Relaxed structures from a DFT study of these cases:
- an O vacancy with added N near the interface of amorphous HfO2 on amorphous In2O3
- an O vacancy near the interface of amorphous HfO2 on amorphous In2O3

They can include metastable forms and reference structures, such as a clean host or a free molecule. Learned potentials proposed many of the starting structures, and made any amorphous part.

A periodic cell (Hf40In52NO157, charge +3), relaxed in r2SCAN:
250
Lattice="11 0 0 0 11 0 0 0 26.2338" pbc="T T T"
O 5.809 9.407 0.239
Hf 5.539 5.431 0.31
O 9.507 7.09 0.279
Hf 7.702 8.058 0.258
O 10.976 4.488 0.374
O 3.838 6.386 0.48
O 1.006 0.777 0.571
In 1.757 5.632 0.649
In 9.797 0.186 0.68
O 7.703 0.814 0.744
O 2.699 3.631 0.968
O 2.759 9.659 1.1
In 5.702 0.3 1.393
In 0.73 2.837 1.387
In 4.249 8.232 1.38
O 3.76 1.242 1.588
O 6.424 7.112 1.588
O 8.64 9.301 1.664
O 9.848 1.96 1.933
In 10.72 8.303 1.903
O 1.532 7.256 2.048
In 7.889 2.888 2.071
O 5.578 4.547 2.077
In 2.094 0.127 2.46
O 6.098 1.966 2.647
In 4.188 3.032 2.69
O 0.988 4.751 2.849
O 8.232 4.789 2.928
O 0.18 10.15 3.034
O 5.573 10.163 3.233
O 1.319 1.939 3.278
In 7.452 9.246 3.334
In 6.447 5.936 3.43
O 4.253 7.483 3.376
In 10.115 5.318 3.571
O 10.064 7.436 3.737
In 2.36 6.451 3.765
In 10.233 1.499 3.974
O 3.508 4.511 4.126
O 8.211 2.125 4.164
O 7.137 7.596 4.432
O 2.634 10.586 4.511
In 6.311 0.985 4.616
In 1.608 3.595 4.603
O 4.328 2.011 4.659
O 10.456 3.482 4.85
In 4.205 9.066 4.816
O 7.891 10.505 4.91
In 0.744 9.586 5.014
O 2.219 8.071 5.233
O 6.39 5.024 5.407
O 1.336 5.597 5.515
In 8.223 3.642 5.624
O 9.198 5.524 5.645
In 8.912 7.547 5.575
O 10.671 0.48 5.707
In 4.769 3.724 5.823
O 5.054 10.684 6.147
In 3.177 0.883 6.15
O 6.65 2.401 6.3
O 1.808 2.584 6.424
O 10.318 8.891 6.459
O 4.577 7.926 6.625
In 8.942 10.547 6.676
In 10.812 4.901 6.83
In 2.627 6.761 6.93
O 7.562 7.917 7.129
O 4.131 5.216 7.201
In 5.977 6.361 7.154
In 0.292 1.637 7.534
O 4.172 2.348 7.486
O 9.685 3.195 7.541
O 1.847 10.944 7.639
In 5.64 9.395 7.858
In 5.98 1.439 8.004
O 1.494 5.044 8.118
O 7.367 10.792 8.101
O 10.077 0.152 8.396
O 9.818 6.035 8.441
O 1.558 7.735 8.421
In 2.935 3.661 8.525
In 0.407 9.431 8.538
O 7.194 5.176 8.6
In 8.181 7.277 9.05
O 5.939 7.724 9.085
O 4.664 10.965 9.056
O 1.47 2.208 9.365
In 8.999 4.037 9.397
In 2.66 0.414 9.639
In 0.608 6.228 9.562
O 9.621 8.824 9.617
O 6.457 2.331 9.799
In 8.602 10.901 9.978
O 4.014 4.344 10.112
In 6.042 4.404 10.198
O 1.364 9.994 10.43
O 10.679 4.593 10.529
O 9.385 1.937 10.6
O 6.639 10.046 10.903
In 5.49 0.837 11.001
In 5.68 8.027 11.148
In 0.39 2.744 11.161
O 3.59 7.441 11.227
O 7.934 7.377 11.163
O 7.91 4.335 11.279
O 3.513 1.183 11.432
O 0.605 7.085 11.439
O 5.772 5.913 11.706
In 9.77 8.26 11.716
In 2.036 8.625 11.844
In 3.7 5.442 11.935
O 1.931 4.256 12.027
O 9.061 10.279 11.971
In 8.308 2.613 12.391
O 6.765 1.216 12.568
In 7.678 5.935 12.716
O 0.937 1.496 12.848
In 0.217 5.41 12.807
O 10.255 3.588 13.012
In 2.957 2.475 13.058
O 4.583 3.734 13.093
In 7.212 10.25 13.148
O 5.846 8.66 13.201
O 0.212 9.038 13.23
O 9.552 6.791 13.335
In 10.43 10.969 13.328
O 3.158 9.124 13.529
O 9.18 1.506 14.031
O 7.26 3.581 14.175
O 3.964 6.148 14.159
O 1.567 3.836 14.586
O 6.707 6.132 14.555
O 0.817 6.438 14.633
O 8.756 9.311 14.628
O 3.564 1.175 14.691
Hf 0.079 2.596 14.687
Hf 4.553 8.132 14.692
In 2.239 10.535 14.69
Hf 5.445 4.399 14.753
Hf 10.463 7.988 15.02
O 6.784 0.311 15.166
O 0.422 0.493 15.179
Hf 2.439 5.567 15.501
Hf 7.867 2.21 15.57
O 9.664 3.571 15.713
O 1.177 8.914 15.651
O 3.69 3.958 15.882
O 6.188 8.497 15.876
O 3.799 9.807 16.058
Hf 4.906 0.638 16.191
O 5.869 2.602 16.236
O 9.222 6.532 16.22
Hf 7.145 6.861 16.438
O 3.335 7.223 16.375
Hf 8.017 10.043 16.409
O 8.997 0.828 16.595
O 5.72 5.403 16.691
O 0.885 2.242 16.846
O 10.061 9.452 16.883
Hf 10.898 0.505 17.274
Hf 9.339 4.74 17.266
Hf 2.281 8.639 17.274
Hf 2.65 3.073 17.409
O 1.841 5.051 17.43
O 8.007 3.21 17.478
O 6.178 10.731 17.576
O 3.602 1.131 17.719
O 7.894 8.391 17.735
Hf 6.232 4.001 17.97
O 0.648 7.509 18.039
O 1.479 10.503 18.08
O 7.641 5.62 18.241
O 4.396 3.452 18.489
O 10.583 4.5 18.753
Hf 9.928 8.598 18.811
O 8.573 10.407 18.774
O 10.466 1.393 19.122
O 3.247 8.98 19.086
Hf 6.708 9.61 19.084
Hf 1.105 5.884 19.232
O 5.914 7.785 19.315
Hf 3.044 10.986 19.412
O 2.084 3.073 19.457
O 3.226 5.48 19.728
N 3.079 6.699 19.81
O 9.002 7.203 19.88
O 6.15 4.367 20.085
Hf 0.184 2.986 20.179
Hf 7.127 6.327 20.235
O 4.971 10.234 20.216
O 10.464 9.835 20.303
Hf 9.043 0.529 20.442
Hf 4.158 3.405 20.476
O 7.219 1.667 20.58
O 0.43 7.415 20.574
O 3.869 1.443 20.694
Hf 4.361 8.21 20.751
O 7.32 10.144 21.026
O 0.412 4.889 21.072
O 8.502 5.044 21.226
O 1.936 10.692 21.157
O 9.542 2.441 21.327
O 5.467 6.728 21.481
Hf 5.74 0.628 21.655
Hf 0.833 9.038 21.731
Hf 7.476 3.403 21.781
Hf 9.879 6.494 21.832
O 3.194 4.452 21.879
O 1.067 2.384 21.979
O 7.835 7.47 22.018
O 2.788 8.025 21.999
O 5.41 2.713 22.151
O 9.349 0.068 22.398
O 10.009 8.469 22.652
O 4.226 10.843 22.759
Hf 2.462 0.986 22.858
Hf 8.073 9.479 22.877
Hf 1.329 4.378 22.982
O 6.447 4.766 23.048
O 0.676 6.4 23.11
Hf 10.214 1.728 23.321
Hf 6.479 6.756 23.406
O 6.786 0.241 23.489
O 8.185 2.708 23.503
O 6.075 8.799 23.464
Hf 4.446 4.324 23.554
O 0.807 0.521 23.839
O 3.003 2.727 23.801
O 1.166 8.959 23.816
O 10.741 3.622 23.947
O 9.249 6.212 23.896
O 4.552 6.368 23.917
Hf 2.6 7.226 24.011
O 2.531 5.143 24.398
Hf 5 10.21 24.57
Hf 10.454 7.804 24.703
O 8.494 8.894 24.785
O 3.13 0.367 24.886
O 3.502 8.83 24.928
O 9.36 1.086 25.049
Hf 7.423 1.74 25.136
In 9.39 4.684 25.323
O 5.007 3.822 25.436
O 6.883 6.479 25.399
O 5.481 1.061 25.563
O 1.234 7.215 25.573
Hf 1.749 10.055 25.564
In 3.562 2.203 25.868
O 7.826 3.541 26.179
O 10.838 9.431 26.212

A periodic cell (Hf40In52NO157, charge +2, net moment 1 μB), relaxed in r2SCAN:
250
Lattice="11 0 0 0 11 0 0 0 26.2338" pbc="T T T"
Hf 7.713 8.072 0.227
Hf 5.664 5.371 0.318
O 9.517 7.089 0.258
O 5.812 9.4 0.273
O 0.003 4.521 0.374
In 1.838 5.622 0.493
O 3.949 6.335 0.461
O 1.008 0.779 0.604
In 9.802 0.205 0.676
O 7.691 0.874 0.764
O 2.705 3.631 0.996
O 2.752 9.626 1.129
In 4.244 8.198 1.325
In 5.694 0.291 1.414
In 0.729 2.873 1.428
O 3.749 1.227 1.608
O 6.54 7.044 1.576
O 8.648 9.331 1.632
O 9.859 1.978 1.938
In 10.753 8.271 1.872
O 1.554 7.167 1.997
In 7.872 2.845 2.072
O 5.589 4.528 2.109
In 2.087 0.117 2.472
O 6.067 1.956 2.673
In 4.175 3.024 2.707
O 0.942 4.687 2.891
O 0.2 10.101 3.041
O 8.169 4.671 3.169
O 1.312 1.917 3.312
O 4.306 7.427 3.339
In 7.5 9.242 3.319
O 5.599 10.148 3.254
In 6.319 5.996 3.454
In 10.11 5.327 3.599
In 2.361 6.392 3.728
O 10.021 7.432 3.693
In 10.239 1.474 3.989
O 8.205 1.998 4.125
O 3.481 4.503 4.136
O 7.122 7.616 4.435
O 2.656 10.554 4.521
In 6.3 0.942 4.629
In 1.575 3.573 4.639
O 4.305 2.004 4.67
In 4.233 9.034 4.796
O 10.398 3.45 4.893
O 7.892 10.444 4.948
In 0.765 9.559 5.019
O 2.241 8.021 5.174
In 8.124 3.717 5.357
O 6.313 5.075 5.41
O 1.279 5.584 5.509
In 8.889 7.557 5.58
O 10.704 0.454 5.716
O 9.181 5.538 5.669
In 4.745 3.716 5.835
O 5.072 10.686 6.143
In 3.186 0.864 6.162
O 6.652 2.446 6.246
O 1.823 2.566 6.44
O 10.333 8.864 6.451
O 4.571 7.932 6.621
In 8.974 10.541 6.684
In 10.766 4.856 6.849
In 2.597 6.736 6.905
O 7.552 7.925 7.146
O 4.105 5.214 7.209
In 5.951 6.364 7.194
O 4.187 2.347 7.497
In 0.311 1.626 7.568
O 9.778 3.155 7.655
O 1.867 10.929 7.652
In 5.663 9.403 7.852
In 6.02 1.469 7.976
O 1.485 5.029 8.112
O 7.386 10.815 8.092
O 10.098 0.126 8.411
O 1.557 7.721 8.405
In 2.936 3.657 8.54
O 9.81 6.022 8.462
O 7.183 5.191 8.617
In 0.42 9.416 8.558
O 4.691 10.979 9.04
In 8.178 7.266 9.061
O 5.924 7.731 9.091
O 1.5 2.193 9.387
In 9.007 4.025 9.418
In 2.687 0.4 9.648
In 0.612 6.215 9.56
O 9.625 8.811 9.624
O 6.484 2.338 9.784
In 8.612 10.896 9.987
O 4.024 4.345 10.116
In 6.048 4.402 10.212
O 1.386 9.982 10.433
O 9.399 1.918 10.623
O 10.686 4.597 10.557
O 6.656 10.044 10.89
In 5.514 0.838 10.982
In 0.4 2.736 11.167
O 3.592 7.435 11.229
O 7.928 7.373 11.171
In 5.682 8.025 11.157
O 7.918 4.331 11.285
O 3.539 1.177 11.432
O 0.606 7.088 11.43
O 5.778 5.91 11.716
In 9.767 8.252 11.724
In 3.707 5.438 11.947
In 2.038 8.615 11.861
O 1.941 4.251 12.016
O 9.065 10.271 11.979
In 8.32 2.611 12.403
O 6.775 1.215 12.558
In 7.679 5.928 12.731
O 0.942 1.485 12.845
In 0.216 5.404 12.791
O 10.26 3.582 13.018
In 2.965 2.465 13.058
O 4.594 3.722 13.095
O 5.844 8.67 13.199
O 0.213 9.03 13.234
In 7.215 10.252 13.158
O 9.551 6.785 13.333
In 10.434 10.963 13.336
O 3.156 9.118 13.537
O 9.184 1.503 14.038
O 3.978 6.138 14.147
O 7.272 3.596 14.168
O 1.584 3.817 14.559
O 6.711 6.139 14.568
O 0.816 6.438 14.609
O 8.76 9.312 14.63
O 3.565 1.165 14.678
Hf 0.088 2.589 14.692
Hf 4.552 8.134 14.706
In 2.242 10.521 14.722
Hf 5.445 4.405 14.757
Hf 10.466 7.988 15.028
O 6.784 0.315 15.161
O 0.42 0.488 15.18
Hf 2.428 5.556 15.484
Hf 7.87 2.221 15.572
O 9.674 3.573 15.715
O 1.175 8.91 15.664
O 3.694 3.964 15.885
O 6.201 8.502 15.879
O 3.821 9.801 16.045
Hf 4.899 0.632 16.185
O 5.877 2.613 16.222
O 9.228 6.534 16.219
O 3.317 7.228 16.328
Hf 8.011 10.05 16.414
Hf 7.154 6.867 16.451
O 8.983 0.839 16.602
O 5.723 5.411 16.699
O 0.887 2.244 16.83
O 10.052 9.48 16.88
Hf 10.891 0.521 17.282
Hf 9.361 4.742 17.274
Hf 2.249 8.579 17.312
Hf 2.64 3.092 17.414
O 1.765 5.027 17.366
O 8.011 3.223 17.477
O 6.171 10.741 17.579
O 3.579 1.127 17.684
O 7.912 8.405 17.741
Hf 6.229 4.003 17.97
O 0.593 7.523 18.016
O 1.444 10.506 18.076
O 7.659 5.623 18.243
O 4.409 3.407 18.477
O 10.591 4.492 18.77
Hf 9.915 8.621 18.801
O 8.555 10.429 18.787
O 3.228 9.075 19.037
O 10.444 1.419 19.128
Hf 6.69 9.634 19.106
Hf 1.137 5.913 19.24
O 5.954 7.792 19.269
Hf 3.028 0.045 19.403
N 3.152 6.682 19.417
O 2.072 2.995 19.456
O 3.109 5.38 19.688
O 9.026 7.209 19.891
O 6.135 4.393 20.079
Hf 0.177 3.005 20.191
Hf 7.14 6.345 20.216
O 4.948 10.207 20.242
O 10.458 9.855 20.3
Hf 9.035 0.55 20.454
Hf 4.131 3.478 20.463
O 3.932 1.481 20.645
O 7.213 1.697 20.597
O 0.473 7.433 20.569
Hf 4.262 8.091 20.581
O 7.315 10.179 21.042
O 0.387 4.901 21.102
O 8.486 5.065 21.241
O 1.919 10.764 21.166
O 9.536 2.459 21.346
O 5.46 6.731 21.434
Hf 5.712 0.649 21.634
Hf 0.85 9.074 21.711
Hf 7.454 3.43 21.796
Hf 9.895 6.51 21.818
O 1.058 2.414 22.014
O 3.172 4.443 21.951
O 7.823 7.499 22.018
O 2.805 8.103 21.982
O 5.39 2.756 22.166
O 9.352 0.09 22.413
O 10.02 8.484 22.631
O 4.222 10.926 22.797
Hf 2.427 1.012 22.899
Hf 8.078 9.499 22.883
Hf 1.326 4.404 23.004
O 6.439 4.784 23.078
O 0.714 6.445 23.104
Hf 10.201 1.764 23.334
Hf 6.42 6.791 23.357
O 6.785 0.285 23.511
O 8.176 2.754 23.526
O 6.117 8.831 23.54
Hf 4.443 4.317 23.567
O 4.503 6.382 23.837
O 1.168 9.021 23.794
O 0.782 0.569 23.889
O 2.982 2.739 23.86
O 9.304 6.234 23.887
Hf 2.609 7.277 23.946
O 10.731 3.651 23.97
O 2.498 5.178 24.471
Hf 5.001 10.245 24.568
Hf 10.47 7.838 24.675
O 8.555 8.944 24.788
O 3.112 0.363 24.925
O 3.521 8.837 24.933
O 9.332 1.13 25.071
Hf 7.397 1.77 25.132
In 9.399 4.728 25.338
O 6.879 6.521 25.347
O 5.018 3.803 25.449
O 5.473 1.062 25.595
O 1.275 7.317 25.562
Hf 1.753 10.031 25.587
In 3.546 2.197 25.894
O 7.78 3.635 26.216
O 10.842 9.444 26.228

A periodic cell (Hf40In52NO157, charge +3), relaxed in r2SCAN:
250
Lattice="11 0 0 0 11 0 0 0 26.2338" pbc="T T T"
O 5.809 9.42 0.236
Hf 5.518 5.444 0.287
O 9.506 7.107 0.294
Hf 7.702 8.067 0.256
O 10.953 4.496 0.373
O 3.818 6.403 0.471
O 1.006 0.779 0.565
In 9.793 0.19 0.676
O 7.692 0.838 0.749
In 1.738 5.637 0.663
O 2.684 3.64 0.96
O 2.757 9.662 1.106
In 5.687 0.313 1.391
In 0.72 2.842 1.378
In 4.25 8.241 1.376
O 3.744 1.251 1.577
O 6.409 7.124 1.573
O 8.638 9.331 1.651
O 9.852 1.964 1.919
In 10.718 8.317 1.9
In 7.878 2.861 2.051
O 5.543 4.575 2.06
O 1.53 7.266 2.059
In 2.091 0.133 2.462
O 6.065 1.988 2.64
In 4.165 3.046 2.683
O 0.958 4.755 2.84
O 0.174 10.16 3.041
O 8.151 4.702 3.133
O 5.569 10.165 3.224
O 1.314 1.948 3.274
In 7.468 9.271 3.331
In 6.298 6.01 3.435
O 4.275 7.456 3.381
In 10.099 5.344 3.574
O 10.021 7.447 3.712
In 2.345 6.447 3.771
In 10.236 1.486 3.97
O 8.2 2.028 4.106
O 3.475 4.524 4.119
O 7.125 7.62 4.416
O 2.639 10.581 4.509
In 6.287 0.977 4.611
O 4.301 2.023 4.648
In 1.572 3.6 4.605
O 10.406 3.482 4.833
In 4.211 9.065 4.822
O 7.863 10.481 4.947
In 0.748 9.596 5.024
O 2.22 8.065 5.224
In 8.111 3.74 5.34
O 6.301 5.091 5.391
O 1.284 5.599 5.507
In 8.884 7.564 5.577
O 10.688 0.483 5.71
O 9.176 5.543 5.661
In 4.731 3.737 5.82
O 5.056 10.703 6.136
In 3.176 0.891 6.151
O 6.644 2.465 6.234
O 1.811 2.589 6.415
O 10.314 8.891 6.45
O 4.565 7.948 6.636
In 8.958 10.566 6.678
In 10.768 4.873 6.839
In 2.597 6.759 6.929
O 7.545 7.932 7.137
O 4.104 5.229 7.208
In 5.95 6.377 7.186
O 4.18 2.366 7.483
In 0.311 1.643 7.562
O 9.783 3.174 7.643
O 1.859 10.95 7.644
In 5.656 9.421 7.855
In 6.015 1.489 7.967
O 1.484 5.051 8.111
O 7.376 10.83 8.092
O 10.09 0.146 8.406
O 1.553 7.742 8.426
In 2.935 3.677 8.532
O 9.806 6.032 8.461
O 7.182 5.204 8.614
In 0.412 9.437 8.552
O 4.688 0 9.039
In 8.175 7.281 9.054
O 5.929 7.748 9.091
O 1.503 2.211 9.384
In 9.011 4.042 9.412
In 2.684 0.416 9.643
In 0.603 6.231 9.561
O 9.622 8.826 9.622
O 6.486 2.35 9.778
In 8.612 10.907 9.983
O 4.021 4.345 10.12
In 6.049 4.412 10.206
O 1.379 10.003 10.435
O 9.406 1.926 10.631
O 10.69 4.608 10.565
O 6.653 10.054 10.897
In 5.515 0.852 10.976
In 0.405 2.745 11.166
O 3.596 7.443 11.235
O 7.932 7.385 11.169
In 5.684 8.034 11.153
O 7.92 4.338 11.287
O 3.539 1.175 11.44
O 0.611 7.096 11.437
O 5.776 5.918 11.714
In 9.772 8.262 11.718
In 2.042 8.629 11.848
In 3.706 5.443 11.941
O 1.944 4.25 12.045
O 9.065 10.278 11.979
In 8.323 2.617 12.403
O 6.771 1.227 12.561
In 7.683 5.942 12.719
In 0.218 5.412 12.795
O 0.953 1.495 12.855
O 10.267 3.586 13.028
In 2.976 2.467 13.057
O 4.597 3.733 13.097
In 7.215 10.262 13.147
O 5.851 8.671 13.204
O 0.219 9.042 13.235
O 9.558 6.792 13.335
In 10.442 10.976 13.322
O 3.163 9.122 13.536
O 9.186 1.501 14.041
O 7.272 3.584 14.187
O 3.972 6.149 14.161
O 1.581 3.828 14.607
O 6.711 6.138 14.556
O 0.824 6.436 14.626
O 8.759 9.301 14.634
O 3.57 1.175 14.699
Hf 0.091 2.595 14.694
Hf 4.561 8.131 14.694
In 2.245 10.534 14.695
Hf 5.454 4.401 14.756
Hf 10.469 7.987 15.018
O 6.79 0.311 15.167
O 0.428 0.489 15.184
Hf 2.445 5.566 15.498
Hf 7.877 2.208 15.578
O 9.674 3.564 15.725
O 1.183 8.91 15.656
O 3.704 3.963 15.888
O 6.194 8.497 15.882
O 3.804 9.807 16.065
Hf 4.913 0.638 16.195
O 5.878 2.599 16.243
O 9.23 6.529 16.222
Hf 7.153 6.861 16.438
O 3.344 7.221 16.378
Hf 8.024 10.038 16.408
O 9.003 0.823 16.604
O 5.731 5.403 16.694
O 0.894 2.236 16.856
O 10.068 9.449 16.889
Hf 10.905 0.5 17.275
Hf 9.346 4.74 17.27
Hf 2.291 8.636 17.276
Hf 2.657 3.075 17.406
O 1.846 5.051 17.43
O 8.015 3.209 17.488
O 6.184 10.73 17.578
O 3.607 1.129 17.724
O 7.9 8.389 17.74
Hf 6.24 3.999 17.972
O 0.658 7.506 18.047
O 1.484 10.497 18.086
O 7.647 5.62 18.245
O 4.404 3.446 18.49
O 10.589 4.501 18.758
Hf 9.937 8.596 18.814
O 8.579 10.404 18.779
O 10.472 1.39 19.127
O 3.255 8.976 19.092
Hf 6.713 9.61 19.085
Hf 1.118 5.881 19.233
O 5.918 7.786 19.326
Hf 3.05 10.982 19.412
O 2.09 3.088 19.459
O 3.244 5.488 19.72
N 3.085 6.704 19.824
O 9.009 7.199 19.883
O 6.156 4.367 20.088
Hf 0.189 2.985 20.176
Hf 7.131 6.327 20.236
O 4.976 10.238 20.215
O 10.469 9.833 20.309
Hf 9.049 0.529 20.441
Hf 4.161 3.405 20.474
O 7.225 1.668 20.581
O 0.437 7.414 20.58
O 3.865 1.444 20.701
Hf 4.368 8.213 20.764
O 7.322 10.146 21.028
O 0.418 4.89 21.074
O 8.507 5.044 21.229
O 1.942 10.686 21.158
O 9.546 2.442 21.33
O 5.47 6.726 21.49
Hf 5.744 0.63 21.654
Hf 0.838 9.035 21.736
Hf 7.482 3.405 21.78
Hf 9.884 6.495 21.83
O 3.201 4.457 21.875
O 1.073 2.382 21.974
O 7.84 7.474 22.015
O 2.796 8.021 22.013
O 5.415 2.714 22.151
O 9.351 0.069 22.398
O 10.013 8.47 22.657
O 4.231 10.84 22.756
Hf 2.467 0.985 22.852
Hf 8.077 9.48 22.874
Hf 1.336 4.378 22.977
O 6.453 4.767 23.048
O 0.674 6.397 23.117
Hf 10.219 1.724 23.319
Hf 6.492 6.756 23.408
O 6.791 0.247 23.489
O 8.195 2.727 23.513
Hf 4.451 4.325 23.548
O 6.078 8.8 23.461
O 0.81 0.518 23.834
O 3.005 2.728 23.794
O 1.169 8.954 23.824
O 10.754 3.614 23.947
O 9.243 6.213 23.897
O 4.568 6.365 23.942
Hf 2.606 7.224 24.024
O 2.539 5.143 24.39
Hf 5.001 10.211 24.569
Hf 10.454 7.802 24.707
O 8.493 8.895 24.784
O 3.131 0.368 24.88
O 3.505 8.833 24.936
O 9.353 1.08 25.045
Hf 7.417 1.74 25.128
In 9.385 4.663 25.294
O 5.005 3.819 25.432
O 6.892 6.482 25.401
O 5.478 1.065 25.556
O 1.23 7.21 25.579
Hf 1.749 10.061 25.564
In 3.553 2.208 25.86
O 7.824 3.547 26.186
O 10.84 9.436 26.209

A periodic cell (Hf40In52NO157, charge +1), relaxed in r2SCAN:
250
Lattice="11 0 0 0 11 0 0 0 26.2338" pbc="T T T"
O 9.524 7.094 0.24
Hf 7.707 8.08 0.185
Hf 5.696 5.359 0.319
O 5.821 9.401 0.28
O 10.993 4.553 0.398
In 1.855 5.631 0.466
O 3.977 6.323 0.477
O 1.029 0.802 0.588
In 9.814 0.2 0.673
O 7.695 0.875 0.773
O 2.699 3.629 1.009
O 2.759 9.634 1.112
In 4.243 8.2 1.298
In 5.693 0.289 1.409
In 0.725 2.888 1.426
O 3.75 1.224 1.612
O 6.575 7.041 1.573
O 8.658 9.327 1.612
In 10.754 8.262 1.844
O 9.864 1.977 1.934
O 1.558 7.162 1.99
In 7.87 2.838 2.064
O 5.604 4.526 2.12
In 2.081 0.118 2.455
O 6.065 1.954 2.673
In 4.176 3.029 2.697
O 0.943 4.688 2.907
O 0.2 10.1 3.026
O 8.175 4.665 3.173
O 1.309 1.916 3.313
O 4.313 7.431 3.325
In 7.508 9.237 3.294
O 5.607 10.151 3.258
In 6.317 6.008 3.448
In 10.112 5.334 3.595
In 2.367 6.388 3.716
O 10.024 7.439 3.684
In 10.242 1.474 3.986
O 8.207 1.991 4.119
O 3.483 4.505 4.136
O 7.121 7.625 4.432
O 2.655 10.552 4.515
In 6.303 0.936 4.62
In 1.575 3.572 4.641
O 4.301 2.006 4.666
In 4.238 9.035 4.782
O 10.394 3.449 4.9
O 7.903 10.434 4.936
In 0.763 9.552 5.002
O 2.244 8.018 5.161
In 8.123 3.722 5.337
O 6.314 5.081 5.407
O 1.28 5.585 5.512
In 8.889 7.564 5.57
O 10.71 0.454 5.714
O 9.182 5.545 5.664
In 4.748 3.717 5.829
O 5.074 10.69 6.14
In 3.185 0.863 6.156
O 6.653 2.449 6.235
O 1.824 2.566 6.443
O 10.336 8.864 6.443
O 4.573 7.935 6.611
In 8.978 10.543 6.677
In 10.763 4.857 6.849
In 2.598 6.736 6.895
O 7.556 7.925 7.143
O 4.106 5.215 7.204
In 5.951 6.366 7.193
O 4.189 2.35 7.491
In 0.314 1.625 7.573
O 9.787 3.155 7.665
O 1.871 10.934 7.657
In 5.666 9.406 7.847
In 6.021 1.468 7.966
O 1.485 5.028 8.114
O 7.389 10.818 8.079
O 10.097 0.127 8.411
O 1.557 7.723 8.391
In 2.935 3.656 8.538
O 9.814 6.022 8.462
O 7.187 5.192 8.614
In 0.426 9.421 8.564
O 4.691 10.982 9.035
In 8.184 7.268 9.055
O 5.918 7.734 9.083
O 1.501 2.195 9.393
In 9.009 4.013 9.428
In 0.616 6.222 9.557
O 9.63 8.816 9.623
In 2.691 0.404 9.657
O 6.486 2.341 9.77
In 8.611 10.899 9.994
O 4.024 4.352 10.109
In 6.049 4.4 10.206
O 1.396 9.98 10.438
O 9.401 1.927 10.626
O 10.684 4.605 10.565
O 6.673 10.052 10.867
In 5.523 0.839 10.978
In 0.407 2.74 11.181
O 3.589 7.447 11.236
O 7.928 7.385 11.155
In 5.682 8.036 11.152
O 7.916 4.325 11.289
O 3.55 1.185 11.432
O 0.604 7.111 11.416
O 5.779 5.914 11.694
In 9.769 8.261 11.731
In 3.71 5.438 11.948
In 2.042 8.626 11.89
O 1.937 4.264 12.008
O 9.076 10.272 11.989
In 8.333 2.615 12.428
O 6.798 1.21 12.538
In 7.681 5.94 12.707
O 0.936 1.479 12.849
In 0.196 5.41 12.76
O 10.266 3.58 13.032
In 2.964 2.449 13.087
O 4.593 3.712 13.096
O 5.845 8.686 13.183
In 7.226 10.26 13.186
O 9.545 6.789 13.317
O 0.233 9.03 13.265
In 10.442 10.956 13.36
O 3.155 9.133 13.567
O 9.198 1.502 14.06
O 4.005 6.137 14.117
O 7.268 3.567 14.187
O 1.618 3.765 14.542
O 6.735 6.125 14.542
O 0.822 6.448 14.544
O 8.782 9.32 14.649
O 3.562 1.148 14.702
Hf 0.097 2.574 14.714
Hf 4.553 8.141 14.715
Hf 5.453 4.416 14.752
In 2.251 10.482 14.828
Hf 10.494 8 15.054
O 6.801 0.337 15.154
O 0.427 0.466 15.204
Hf 2.411 5.572 15.44
Hf 7.88 2.217 15.606
O 9.692 3.57 15.732
O 6.223 8.492 15.85
O 1.198 8.863 15.76
O 3.7 4.007 15.896
O 3.863 9.802 16.094
Hf 4.896 0.649 16.222
O 9.259 6.543 16.215
O 5.876 2.619 16.261
O 3.295 7.245 16.255
Hf 7.184 6.868 16.425
Hf 8.004 10.055 16.448
O 9.007 0.84 16.633
O 5.749 5.425 16.673
O 0.894 2.212 16.858
O 10.046 9.479 16.909
O 1.572 4.984 17.213
Hf 10.916 0.487 17.316
Hf 9.386 4.754 17.284
Hf 2.614 3.162 17.397
Hf 2.277 8.495 17.446
O 8.015 3.247 17.49
O 6.214 10.726 17.517
O 3.563 1.197 17.714
O 7.883 8.386 17.758
Hf 6.214 4.022 17.969
O 0.57 7.492 18.042
O 1.501 10.458 18.068
O 7.658 5.643 18.228
O 4.353 3.514 18.496
O 10.536 4.524 18.837
N 3.195 6.481 18.794
Hf 9.892 8.588 18.802
O 8.507 10.424 18.813
Hf 6.613 9.675 19.147
O 10.494 1.397 19.172
Hf 1.216 5.844 19.221
O 3.3 9.093 19.17
Hf 3.053 0.077 19.435
O 2.001 3.409 19.431
O 5.892 7.837 19.38
O 9.044 7.177 19.91
O 5.03 10.707 19.962
O 6.151 4.39 20.059
O 3.12 5.682 20.11
Hf 0.133 3.045 20.228
Hf 7.154 6.348 20.2
O 10.454 9.819 20.277
Hf 4.022 7.543 20.372
Hf 9.026 0.547 20.456
Hf 4.061 3.595 20.477
O 7.237 1.725 20.61
O 0.519 7.372 20.558
O 3.637 1.636 20.785
O 7.247 10.191 21.073
O 0.304 4.884 21.21
O 1.896 10.735 21.169
O 8.446 5.085 21.281
O 9.515 2.471 21.362
O 5.477 6.561 21.442
Hf 5.681 0.734 21.603
Hf 0.874 9.037 21.683
Hf 7.447 3.441 21.821
Hf 9.914 6.491 21.812
O 2.802 8.031 21.941
O 1.039 2.424 22.013
O 3.133 4.45 22.038
O 7.799 7.531 22.005
O 5.374 2.789 22.131
O 9.346 0.079 22.399
O 10.033 8.468 22.611
O 4.241 10.888 22.739
Hf 2.449 1.018 22.838
Hf 8.064 9.484 22.878
Hf 1.298 4.396 23.059
O 6.447 4.73 23.19
O 0.707 6.448 23.157
Hf 10.208 1.742 23.337
Hf 6.418 6.76 23.322
O 6.776 0.285 23.522
O 8.178 2.73 23.535
Hf 4.437 4.307 23.613
O 6.164 8.793 23.631
O 1.189 9.019 23.764
O 0.798 0.569 23.862
O 2.972 2.731 23.882
O 9.296 6.229 23.879
O 4.503 6.369 23.851
Hf 2.623 7.279 23.927
O 10.723 3.613 24.03
O 2.485 5.184 24.524
Hf 5.016 10.25 24.535
Hf 10.486 7.833 24.654
O 8.605 8.964 24.783
O 3.13 0.348 24.879
O 3.537 8.831 24.922
O 9.332 1.1 25.068
Hf 7.399 1.744 25.125
O 6.893 6.513 25.34
In 9.386 4.743 25.352
O 4.989 3.789 25.497
O 5.469 1.054 25.598
O 1.301 7.364 25.568
Hf 1.768 10.021 25.55
In 3.513 2.17 25.9
O 7.768 3.639 26.222
O 10.864 9.456 26.223
